Relaxed structures from a DFT study of F on O's site in a stack of monoclinic HfO2(001) between TiN(111) electrodes

They can include metastable forms and reference structures, such as a clean host or a free molecule. Learned potentials proposed many of the starting structures, and made any amorphous part.

A periodic cell (FHf72N60O143Ti80, net moment 0.8 μB), relaxed in r2SCAN:
356
Lattice="15.3412 0 0 0 10.3626 0 -0.6477 1.15 25.4566" pbc="T T T"
Ti 14.101 2.756 0.003
Ti 4.851 7.954 0.011
Ti 9.402 0.071 0.133
Ti 0.278 0.201 0.081
Ti 6.438 0.161 0.072
Ti 1.738 2.704 0.105
Ti 4.875 2.687 0.058
Ti 7.947 2.764 0.088
Ti 9.409 5.316 0.108
Ti 0.238 5.386 0.1
Ti 1.737 7.923 0.119
Ti 7.896 7.938 0.065
N 1.847 0.983 1.138
N 11.028 1.001 1.131
N 14.071 1.032 1.138
N 3.335 3.581 1.13
N 6.397 3.616 1.134
N 12.545 3.628 1.124
N 1.83 6.164 1.111
N 4.846 6.177 1.118
N 11.018 6.181 1.101
N 14.033 6.218 1.135
N 0.226 8.789 1.146
N 12.526 8.808 1.104
N 4.847 0.991 1.15
N 7.931 1.016 1.223
N 0.255 3.6 1.158
N 9.488 3.579 1.168
N 7.922 6.191 1.17
N 9.47 8.731 1.18
N 3.321 8.76 1.156
N 6.403 8.76 1.168
Ti 3.329 1.827 2.33
Ti 12.553 1.857 2.3
Ti 4.857 4.444 2.292
Ti 1.82 4.466 2.334
Ti 11.028 4.46 2.31
Ti 14.045 4.458 2.315
Ti 3.327 7.01 2.305
Ti 12.534 7.034 2.268
Ti 9.463 7.065 2.34
Ti 1.81 9.64 2.341
Ti 4.864 9.632 2.329
Ti 11.017 9.642 2.331
Ti 14.049 9.64 2.306
Ti 0.27 1.863 2.384
Ti 6.415 1.878 2.374
Ti 9.452 1.892 2.375
Ti 7.915 4.464 2.365
Ti 6.4 7.02 2.352
Ti 0.248 7.055 2.363
Ti 7.937 9.626 2.393
N 1.796 2.709 3.594
N 4.855 2.723 3.577
N 7.937 2.738 3.613
N 11.013 2.739 3.586
N 14.059 2.729 3.573
N 0.264 5.3 3.576
N 3.327 5.306 3.571
N 6.388 5.314 3.579
N 9.473 5.311 3.593
N 12.534 5.326 3.558
N 1.796 7.89 3.586
N 4.859 7.897 3.574
N 7.929 7.9 3.6
N 11.005 7.911 3.572
N 14.052 7.915 3.557
N 0.25 10.488 3.586
N 3.32 10.489 3.585
N 6.393 10.5 3.594
N 9.477 10.503 3.602
N 12.525 10.512 3.568
Ti 4.846 0.978 4.815
Ti 7.928 1.014 4.838
Ti 10.985 1.007 4.846
Ti 14.064 1.004 4.821
Ti 0.262 3.589 4.809
Ti 3.311 3.561 4.807
Ti 6.399 3.588 4.82
Ti 12.529 3.572 4.833
Ti 1.778 6.171 4.833
Ti 4.841 6.155 4.803
Ti 7.938 6.204 4.83
Ti 11.005 6.178 4.808
Ti 14.08 6.186 4.794
Ti 3.315 8.739 4.814
Ti 0.267 8.772 4.796
Ti 6.396 8.77 4.821
Ti 12.529 8.761 4.81
Ti 1.77 0.981 4.859
Ti 9.461 3.591 4.861
Ti 9.458 8.783 4.855
N 0.249 1.822 6.017
N 3.327 1.833 6.024
N 6.39 1.844 6.012
N 9.479 1.866 6.024
N 1.802 4.403 6.032
N 14.08 4.431 6.011
N 4.842 4.47 5.988
N 7.912 4.451 6.046
N 11.007 4.466 6.034
N 0.29 6.979 5.998
N 3.331 7.011 6.017
N 6.382 7.022 6.002
N 9.46 7.03 5.99
N 12.501 7.085 6.019
N 1.796 9.59 6.023
N 11.001 9.637 6.039
N 14.064 9.619 6.016
N 4.838 9.65 5.988
N 12.499 1.904 6.057
N 7.915 9.628 6.051
Ti 14.143 7.82 7.033
Ti 14.112 2.687 7.137
Ti 4.892 2.76 7.063
Ti 6.39 5.281 7.121
Ti 9.447 5.34 7.128
Ti 12.611 5.355 7.062
Ti 1.795 7.852 7.14
Ti 4.891 7.937 7.062
Ti 6.388 10.462 7.114
Ti 12.542 10.554 7.065
Ti 1.766 2.645 7.168
Ti 7.917 2.686 7.198
Ti 0.262 5.205 7.159
Ti 3.35 5.28 7.169
Ti 7.905 7.853 7.178
Ti 10.897 7.916 7.151
Ti 0.255 10.411 7.161
Ti 3.34 10.461 7.17
Ti 9.458 10.524 7.151
Ti 11 2.818 7.26
O 3.344 3.433 8.377
O 13.987 6.221 8.433
O 3.341 8.61 8.383
F 12.777 8.687 8.377
O 6.244 3.534 8.461
O 0.426 3.585 8.545
O 0.359 8.704 8.519
O 6.264 8.715 8.454
O 7.92 0.884 8.552
O 13.774 0.915 8.575
O 7.932 6.098 8.566
O 11.164 2.949 9.275
Hf 4.216 1.782 9.628
Hf 4.207 6.956 9.632
Hf 9.495 7.085 9.64
Hf 9.492 1.928 9.672
Hf 15.016 2.095 9.835
Hf 2.162 4.531 9.796
Hf 2.157 9.732 9.793
Hf 7.272 4.532 9.931
Hf 12.245 4.519 9.851
Hf 15.012 7.251 9.87
Hf 7.261 9.719 9.928
Hf 12.36 9.993 9.998
O 5.592 0.513 10.325
O 5.592 5.696 10.32
O 10.688 5.68 10.428
O 0.541 10.758 10.448
O 10.726 0.587 10.535
O 0.579 5.596 10.476
O 13.766 3.433 10.817
O 13.789 8.648 10.834
O 8.736 3.374 10.941
O 8.732 8.546 10.908
O 3.541 3.332 10.969
O 3.536 8.514 10.974
O 3.147 0.73 11.182
O 8.303 0.783 11.233
O 3.156 5.907 11.192
O 8.285 5.966 11.241
O 13.517 6.062 11.194
O 13.494 0.862 11.27
O 0.976 3.209 11.387
O 0.986 8.393 11.404
O 6.305 3.562 11.591
O 6.307 8.752 11.601
O 11.422 8.796 11.593
O 11.457 3.675 11.837
Hf 4.727 4.798 12.128
Hf 14.919 4.793 12.132
Hf 4.717 9.979 12.131
Hf 9.837 4.852 12.214
Hf 9.829 10.021 12.204
Hf 14.97 9.956 12.162
Hf 2.436 2.233 12.538
Hf 2.438 7.401 12.547
Hf 12.664 7.455 12.512
Hf 7.561 2.257 12.573
Hf 12.651 2.279 12.597
Hf 7.559 7.434 12.561
O 5.961 1.019 12.944
O 5.961 6.199 12.948
O 0.906 0.911 13.005
O 11.091 1.017 13.029
O 0.886 6.086 13.006
O 11.058 6.281 12.962
O 4.027 3.335 13.52
O 14.255 3.3 13.5
O 4.025 8.513 13.526
O 9.14 8.517 13.543
O 14.253 8.465 13.487
O 9.14 3.335 13.561
O 13.846 0.644 13.836
O 3.585 0.695 13.778
O 8.691 0.695 13.817
O 13.809 5.836 13.807
O 3.585 5.88 13.788
O 8.704 5.884 13.829
O 6.751 3.023 14.346
O 1.607 3.061 14.266
O 1.599 8.241 14.266
O 6.756 8.196 14.351
O 11.904 8.18 14.387
O 11.932 2.936 14.48
Hf 0.02 1.769 14.773
Hf 5.129 1.789 14.762
Hf 10.248 1.778 14.817
Hf 0.006 6.947 14.759
Hf 5.132 6.97 14.77
Hf 10.261 6.981 14.798
Hf 2.895 4.395 15.174
Hf 8.022 4.393 15.207
Hf 13.143 4.389 15.221
Hf 2.896 9.572 15.176
Hf 8.014 9.569 15.205
Hf 13.138 9.565 15.217
O 11.462 5.527 15.545
O 1.277 5.606 15.586
O 6.377 5.582 15.572
O 11.466 10.701 15.571
O 1.278 10.775 15.585
O 6.374 10.758 15.566
O 4.456 3.275 16.133
O 14.705 3.269 16.143
O 14.702 8.449 16.148
O 4.458 8.455 16.137
O 9.587 3.282 16.178
O 9.589 8.462 16.174
O 9.114 0.742 16.415
O 14.25 0.744 16.443
O 4.011 5.916 16.422
O 9.119 5.928 16.432
O 14.241 5.929 16.433
O 4.008 11.097 16.403
O 2.101 3.628 16.979
O 7.204 3.614 16.993
O 2.106 8.805 16.991
O 7.216 8.797 17.01
O 12.397 3.715 17.115
O 12.384 8.87 17.097
Hf 0.467 4.827 17.407
Hf 5.568 4.807 17.398
Hf 10.685 4.821 17.415
Hf 0.463 10 17.415
Hf 5.562 9.985 17.392
Hf 10.678 9.988 17.408
Hf 3.329 2.221 17.805
Hf 8.452 2.225 17.821
Hf 13.592 2.225 17.839
Hf 3.329 7.398 17.821
Hf 8.461 7.402 17.839
Hf 13.585 7.407 17.854
O 11.879 1.111 18.124
O 11.869 6.317 18.13
O 6.825 0.994 18.217
O 1.683 1.053 18.174
O 1.692 6.222 18.198
O 6.826 6.184 18.226
O -0.192 3.343 18.772
O 4.893 3.328 18.758
O 10.014 3.319 18.778
O -0.193 8.522 18.801
O 4.894 8.507 18.763
O 10.014 8.51 18.803
O 9.554 5.852 19.039
O 4.447 11.05 19.022
O 9.532 11.022 19.006
O 4.455 5.87 19.061
O 14.683 5.868 19.057
O 14.681 11.036 19.066
O 2.542 2.96 19.628
O 7.627 2.985 19.604
O 7.642 8.152 19.65
O 2.538 8.131 19.651
O 12.871 2.837 19.751
O 12.85 8.047 19.771
Hf 11.152 1.726 19.998
Hf 6.018 1.763 20.019
Hf 6.035 6.934 20.044
Hf 11.139 6.931 20.034
Hf 0.891 1.788 20.058
Hf 0.882 6.971 20.075
Hf 3.731 4.386 20.428
Hf 8.909 4.357 20.442
Hf 14.026 4.381 20.448
Hf 3.736 9.573 20.412
Hf 8.879 9.589 20.448
Hf 14.031 9.566 20.487
O 12.326 5.473 20.685
O 12.329 10.629 20.723
O 2.111 5.569 20.816
O 2.116 10.742 20.783
O 7.292 5.588 20.951
O 7.249 10.767 20.963
O 10.552 3.294 21.322
O 0.21 3.233 21.416
O 5.296 3.23 21.369
O 5.317 8.421 21.368
O 10.457 8.46 21.406
O 0.197 8.402 21.479
O 9.951 11.066 21.55
O 4.875 11.059 21.633
O 4.917 5.836 21.71
O -0.263 5.862 21.711
O 9.955 5.88 21.656
O -0.258 11.046 21.698
O 8.104 3.465 22.165
O 2.933 3.657 22.228
O 7.998 8.71 22.289
O 2.991 8.874 22.26
O 13.268 3.834 22.367
O 13.276 9.061 22.498
Hf 6.436 4.59 22.62
Hf 1.277 4.754 22.718
Hf 11.529 4.774 22.686
Hf 1.321 9.945 22.744
Hf 6.318 9.857 22.657
Hf 11.454 9.927 22.702
Hf 14.037 2.034 22.861
Hf 4.031 2.143 22.942
Hf 9.683 2.297 22.946
Hf 4.104 7.321 22.927
Hf 14.08 7.256 22.917
Hf 9.399 7.452 22.939
O 12.102 1.473 23.112
O 12.172 6.617 23.174
O 2.263 1.256 23.332
O 2.478 6.273 23.32
O 5.672 3.111 24.065
O 5.72 8.298 24.083
O -0.131 3.052 24.195
O 7.356 5.622 24.151
O 4.527 10.787 24.228
O 7.253 10.78 24.234
O 10.118 10.922 24.236
O 8.717 2.95 24.543
Ti 11.926 1.292 25.255
Ti 2.652 6.404 25.333
Ti 11.921 6.484 25.271
Ti 2.678 1.186 25.354
Ti 10.385 3.884 25.424
Ti 10.338 9.091 25.408
Ti 13.428 9.116 25.412
Ti 5.774 6.508 25.452

A periodic cell (FHf72N60O143Ti80, net moment 0.4 μB), relaxed in r2SCAN:
356
Lattice="15.3412 0 0 0 10.3626 0 -0.6477 1.15 25.4566" pbc="T T T"
Ti 14.105 2.753 0.01
Ti 6.423 5.354 0.005
Ti 4.858 7.946 0.023
Ti 6.439 0.15 0.083
Ti 9.408 0.063 0.138
Ti 0.282 0.197 0.085
Ti 1.742 2.702 0.112
Ti 4.878 2.682 0.068
Ti 7.949 2.759 0.097
Ti 9.412 5.312 0.114
Ti 0.242 5.382 0.105
Ti 1.739 7.918 0.119
Ti 7.898 7.929 0.071
N 1.849 0.98 1.143
N 11.03 0.995 1.134
N 14.075 1.029 1.14
N 3.338 3.577 1.14
N 6.398 3.61 1.145
N 12.548 3.624 1.127
N 1.834 6.162 1.118
N 4.85 6.173 1.131
N 11.021 6.174 1.107
N 14.037 6.214 1.141
N 12.527 8.801 1.109
N 4.851 0.985 1.16
N 7.933 1.007 1.23
N 0.259 3.597 1.163
N 9.489 3.572 1.173
N 7.926 6.183 1.181
N 9.472 8.721 1.186
N 0.231 8.786 1.151
N 3.324 8.754 1.162
N 6.406 8.751 1.179
Ti 3.332 1.822 2.338
Ti 12.553 1.852 2.3
Ti 4.86 4.44 2.304
Ti 1.821 4.465 2.344
Ti 11.029 4.451 2.314
Ti 14.05 4.456 2.32
Ti 3.33 7.007 2.313
Ti 12.534 7.025 2.274
Ti 1.814 9.637 2.345
Ti 4.869 9.627 2.342
Ti 11.016 9.634 2.336
Ti 14.051 9.638 2.305
Ti 0.272 1.862 2.392
Ti 6.417 1.872 2.385
Ti 9.457 1.883 2.378
Ti 7.917 4.456 2.377
Ti 6.41 7.016 2.372
Ti 0.25 7.056 2.369
Ti 9.467 7.055 2.353
Ti 7.937 9.615 2.4
N 1.796 2.708 3.602
N 4.859 2.718 3.588
N 7.938 2.726 3.62
N 11.016 2.73 3.59
N 14.06 2.731 3.578
N 0.261 5.305 3.588
N 3.329 5.307 3.583
N 6.396 5.308 3.598
N 9.475 5.303 3.606
N 12.535 5.322 3.565
N 1.796 7.888 3.596
N 4.864 7.891 3.586
N 7.94 7.889 3.619
N 11.008 7.9 3.582
N 14.053 7.912 3.561
N 0.255 10.487 3.59
N 3.321 10.485 3.592
N 6.397 10.488 3.605
N 9.482 10.484 3.612
N 12.531 10.503 3.568
Ti 4.846 0.965 4.823
Ti 7.933 1.003 4.837
Ti 11.003 0.999 4.847
Ti 14.067 1.008 4.822
Ti 0.261 3.596 4.827
Ti 3.312 3.562 4.815
Ti 6.406 3.58 4.837
Ti 12.532 3.575 4.834
Ti 4.844 6.146 4.814
Ti 1.781 6.16 4.841
Ti 11.005 6.168 4.832
Ti 14.077 6.183 4.81
Ti 3.32 8.742 4.825
Ti 0.265 8.778 4.805
Ti 6.406 8.757 4.843
Ti 12.533 8.754 4.806
Ti 1.777 0.98 4.86
Ti 9.453 3.58 4.864
Ti 7.95 6.196 4.861
Ti 9.468 8.755 4.876
N 0.246 1.825 6.037
N 3.327 1.832 6.031
N 6.392 1.831 6.022
N 9.476 1.843 6.018
N 12.5 1.889 6.043
N 1.799 4.409 6.034
N 14.07 4.442 6.025
N 4.842 4.467 6.002
N 0.264 7.011 6.02
N 3.335 7.015 6.026
N 6.4 7.013 6.027
N 9.508 7.023 6.043
N 12.509 7.066 6.006
N 1.8 9.595 6.034
N 4.844 9.644 6.001
N 11.008 9.626 6.04
N 14.077 9.626 6.004
N 7.913 4.42 6.059
N 11.01 4.432 6.06
N 7.928 9.605 6.066
Ti 4.885 2.749 7.067
Ti 14.069 2.688 7.124
Ti 6.391 5.265 7.136
Ti 9.438 5.304 7.144
Ti 12.594 5.369 7.102
Ti 1.792 7.86 7.147
Ti 4.905 7.932 7.072
Ti 14.071 7.867 7.077
Ti 6.401 10.443 7.127
Ti 9.465 10.512 7.143
Ti 12.582 10.494 7.071
Ti 1.775 2.676 7.157
Ti 7.925 2.651 7.212
Ti 10.988 2.747 7.238
Ti 0.264 5.243 7.162
Ti 3.338 5.286 7.18
Ti 7.947 7.82 7.234
Ti 11.016 7.908 7.196
Ti 0.26 10.407 7.163
Ti 3.351 10.463 7.183
O 3.33 3.426 8.391
O 14.01 6.248 8.402
O 3.352 8.616 8.389
O 13.804 1.008 8.542
O 6.22 3.485 8.483
O 11.065 5.931 8.488
O 0.436 8.726 8.546
O 6.282 8.69 8.469
O 7.931 0.845 8.553
O 0.414 3.553 8.557
O 7.939 6.043 8.578
O 11.106 3.012 9.261
F 11.22 8.178 9.515
Hf 4.27 1.788 9.645
Hf 4.231 6.955 9.638
Hf 9.486 1.902 9.677
Hf 9.56 6.918 9.722
Hf 2.15 4.538 9.803
Hf 14.996 7.287 9.849
Hf 2.162 9.737 9.8
Hf 14.964 2.124 9.877
Hf 7.274 4.478 9.933
Hf 12.068 4.624 9.946
Hf 7.322 9.661 9.943
Hf 12.394 9.926 9.906
O 5.62 0.475 10.303
O 5.6 5.674 10.314
O 0.558 10.807 10.445
O 10.67 10.794 10.391
O 0.554 5.614 10.456
O 13.718 3.459 10.848
O 13.795 8.655 10.808
O 3.531 3.334 10.97
O 8.718 3.325 10.98
O 3.543 8.511 10.969
O 8.818 8.483 10.953
O 3.174 0.736 11.176
O 8.296 0.756 11.231
O 13.502 0.895 11.226
O 3.154 5.911 11.183
O 8.308 5.956 11.215
O 13.447 6.079 11.163
O 0.962 3.23 11.387
O 0.992 8.428 11.4
O 6.292 3.541 11.598
O 6.337 8.733 11.595
O 11.476 3.778 11.845
O 11.576 8.993 11.904
Hf 4.732 4.797 12.127
Hf 14.886 4.816 12.107
Hf 4.737 9.968 12.119
Hf 14.946 9.985 12.144
Hf 9.811 4.847 12.231
Hf 9.862 10.019 12.213
Hf 2.434 2.234 12.535
Hf 2.431 7.408 12.54
Hf 7.571 2.234 12.578
Hf 12.672 2.305 12.568
Hf 7.59 7.433 12.581
Hf 12.668 7.468 12.556
O 5.959 1.008 12.943
O 11.009 1.18 12.919
O 5.968 6.2 12.94
O 10.986 6.354 12.884
O 0.894 0.919 12.997
O 0.868 6.106 12.988
O 4.022 3.335 13.518
O 14.268 3.324 13.502
O 4.028 8.515 13.517
O 14.271 8.495 13.496
O 9.129 3.336 13.581
O 9.152 8.53 13.579
O 3.578 0.696 13.772
O 8.691 0.697 13.821
O 13.816 0.67 13.807
O 13.797 5.846 13.788
O 3.584 5.881 13.78
O 8.668 5.895 13.834
O 6.742 3.02 14.346
O 1.613 3.052 14.27
O 1.611 8.231 14.274
O 6.755 8.205 14.345
O 11.958 2.92 14.481
O 11.972 8.063 14.501
Hf 0.012 1.776 14.764
Hf 5.122 1.789 14.758
Hf 10.249 1.803 14.799
Hf 0.005 6.955 14.753
Hf 5.131 6.975 14.76
Hf 10.248 6.984 14.806
Hf 2.894 4.397 15.171
Hf 8.008 4.392 15.209
Hf 13.145 4.394 15.214
Hf 2.895 9.578 15.171
Hf 8.018 9.579 15.21
Hf 13.142 9.566 15.211
O 11.424 5.477 15.499
O 11.431 10.657 15.496
O 1.269 5.602 15.574
O 6.366 5.584 15.572
O 1.267 10.773 15.574
O 6.37 10.761 15.567
O 4.452 3.277 16.133
O 14.707 3.27 16.144
O 4.457 8.458 16.133
O 9.582 3.283 16.179
O 9.59 8.458 16.186
O 14.71 8.451 16.152
O 9.114 0.748 16.413
O 14.239 0.748 16.424
O 4.004 5.921 16.419
O 9.112 5.931 16.431
O 14.234 5.935 16.421
O 4.003 11.101 16.401
O 2.101 3.638 16.982
O 7.199 3.617 16.997
O 2.109 8.817 16.995
O 7.214 8.801 17.013
O 12.406 3.737 17.118
O 12.409 8.92 17.12
Hf 0.463 4.832 17.401
Hf 5.56 4.812 17.399
Hf 10.681 4.819 17.405
Hf 0.459 10.003 17.407
Hf 5.559 9.987 17.39
Hf 10.676 9.99 17.396
Hf 3.326 2.225 17.803
Hf 8.45 2.225 17.819
Hf 13.591 2.23 17.83
Hf 3.327 7.403 17.818
Hf 8.458 7.405 17.841
Hf 13.583 7.417 17.845
O 11.859 1.141 18.087
O 11.853 6.341 18.099
O 6.821 0.996 18.218
O 1.676 1.061 18.168
O 1.686 6.231 18.191
O 6.821 6.187 18.227
O 4.89 3.331 18.76
O 10.009 3.326 18.775
O -0.194 3.35 18.771
O -0.194 8.528 18.801
O 4.892 8.509 18.764
O 10.013 8.52 18.801
O 9.551 5.855 19.038
O 14.676 5.873 19.049
O 9.53 11.025 19.003
O 4.443 11.052 19.022
O 4.449 5.872 19.062
O 14.674 11.041 19.054
O 2.539 2.96 19.631
O 7.626 2.985 19.607
O 12.871 2.832 19.745
O 2.537 8.13 19.653
O 7.64 8.152 19.654
O 12.852 8.037 19.77
Hf 11.149 1.73 19.986
Hf 6.014 1.764 20.019
Hf 6.031 6.936 20.045
Hf 11.135 6.935 20.023
Hf 0.886 1.791 20.052
Hf 0.878 6.974 20.07
Hf 3.727 4.388 20.429
Hf 8.906 4.36 20.439
Hf 14.022 4.383 20.441
Hf 3.733 9.575 20.412
Hf 8.876 9.593 20.446
Hf 14.026 9.567 20.477
O 12.313 5.465 20.665
O 12.318 10.622 20.7
O 2.105 5.57 20.816
O 2.11 10.743 20.781
O 7.288 5.589 20.953
O 7.245 10.769 20.966
O 10.548 3.291 21.319
O 0.207 3.234 21.415
O 5.293 3.231 21.373
O 5.314 8.424 21.372
O 10.452 8.458 21.403
O 0.194 8.403 21.477
O 9.95 11.066 21.549
O 4.87 11.061 21.636
O 4.914 5.839 21.715
O -0.27 5.864 21.707
O 9.952 5.88 21.657
O -0.265 11.049 21.691
O 8.102 3.468 22.168
O 2.93 3.658 22.231
O 7.995 8.713 22.292
O 2.986 8.876 22.261
O 13.264 3.835 22.359
O 13.271 9.06 22.484
Hf 6.433 4.59 22.62
Hf 1.273 4.757 22.717
Hf 11.526 4.774 22.679
Hf 1.315 9.948 22.74
Hf 6.314 9.858 22.661
Hf 11.451 9.925 22.696
Hf 14.041 2.04 22.859
Hf 4.029 2.144 22.946
Hf 9.676 2.295 22.942
Hf 4.101 7.326 22.931
Hf 14.084 7.261 22.916
Hf 9.393 7.453 22.937
O 12.112 1.465 23.11
O 12.182 6.609 23.173
O 2.262 1.254 23.336
O 2.478 6.271 23.326
O 5.668 3.111 24.07
O 5.72 8.295 24.089
O -0.13 3.052 24.2
O 7.347 5.612 24.162
O 4.53 10.786 24.233
O 7.253 10.773 24.242
O 10.12 10.921 24.236
O 8.716 2.942 24.546
Ti 11.928 1.285 25.255
Ti 2.656 6.398 25.339
Ti 11.925 6.48 25.274
Ti 2.682 1.182 25.36
Ti 10.384 3.878 25.426
Ti 10.341 9.084 25.409
Ti 13.43 9.112 25.419
